Relaxed point defects in Gd2WO6 (P212121)

Each is one defect in a periodic cell, named by the atoms that it adds and removes. Nearby atoms may have rearranged, and its site needn't be the most stable one. Unless it was free, the lattice is the bulk crystal's, which may come from another functional.

One interstitial F atom (FGd16O48W8, net moment 1 μB), relaxed in r2SCAN+U with the lattice free:
73
Lattice="5.2567 -9.1671 0.0754 -10.581 -0.0391 -0.0231 5.2688 0.089 -10.0454" pbc="T T T"
O 3.911 -8.345 -9.936
O 9.276 -8.178 -9.936
O 0.457 -1.38 -9.776
Gd -0.194 -3.579 -9.671
Gd 5.063 -3.631 -9.605
O 5.537 -1.327 -9.623
O 1.194 -8.031 -9.358
O 6.416 -8.087 -9.321
Gd 2.852 -6.514 -8.717
Gd 8.036 -6.509 -8.737
W -0.232 -0.043 -8.552
W -0.131 -9.027 -8.519
O -1.671 -1.269 -8.307
F 3.422 -2.993 -8.137
O 3.448 -0.753 -8.142
O -0.928 -5.086 -7.974
O 4.575 -5.241 -7.939
O -4.333 -3.329 -7.607
O 0.78 -3.232 -7.592
O -1.089 -7.879 -7.361
O 4.202 -7.93 -7.368
O -4.356 -0.363 -7.153
O 0.868 -0.449 -7.128
O 1.679 -5.737 -6.85
O -3.573 -5.846 -6.761
W 0.155 -4.639 -6.541
W 5.516 -4.648 -6.477
Gd 2.434 -2.089 -6.353
Gd -2.858 -2.047 -6.334
O -1.256 -3.602 -5.669
O 4.085 -3.635 -5.624
Gd 0.011 -8.281 -5.277
Gd 5.357 -8.241 -5.341
O -0.421 -6.045 -5.326
O 4.878 -6.025 -5.267
O -3.97 -3.796 -5.065
O 1.276 -3.781 -5.085
O -1.373 -0.828 -4.978
O -6.673 -0.909 -4.949
O -3.105 -7.834 -4.686
O 2.134 -7.765 -4.696
Gd 2.725 -5.547 -4.652
Gd -2.54 -5.595 -4.639
O -3.884 -1.043 -4.372
O 1.383 -1.036 -4.321
Gd -5.51 -2.641 -3.727
Gd -0.231 -2.617 -3.705
W 2.797 -9.121 -3.485
W -7.791 -0.034 -3.528
O -1.066 -7.982 -3.161
O 4.22 -7.88 -3.207
O -1.732 -4.228 -2.954
O 3.494 -4.151 -2.922
O -3.653 -5.897 -2.628
O 1.562 -5.84 -2.614
O -6.975 -1.32 -2.398
O -1.628 -1.213 -2.435
O -3.641 -8.791 -2.015
O 1.687 -8.729 -2.038
O -4.389 -3.429 -1.815
O 0.954 -3.3 -1.753
W -2.888 -4.541 -1.522
W 2.364 -4.546 -1.511
Gd -5.151 -7.116 -1.361
Gd 0.115 -7.195 -1.269
O -6.775 -5.624 -0.69
O -1.472 -5.607 -0.609
O -2.177 -3.086 -0.561
Gd -8.069 -1.034 -0.401
Gd -2.723 -0.875 -0.395
O -7.571 -3.223 -0.285
O -3.955 -5.39 -0.06
O 1.3 -5.436 -0.073
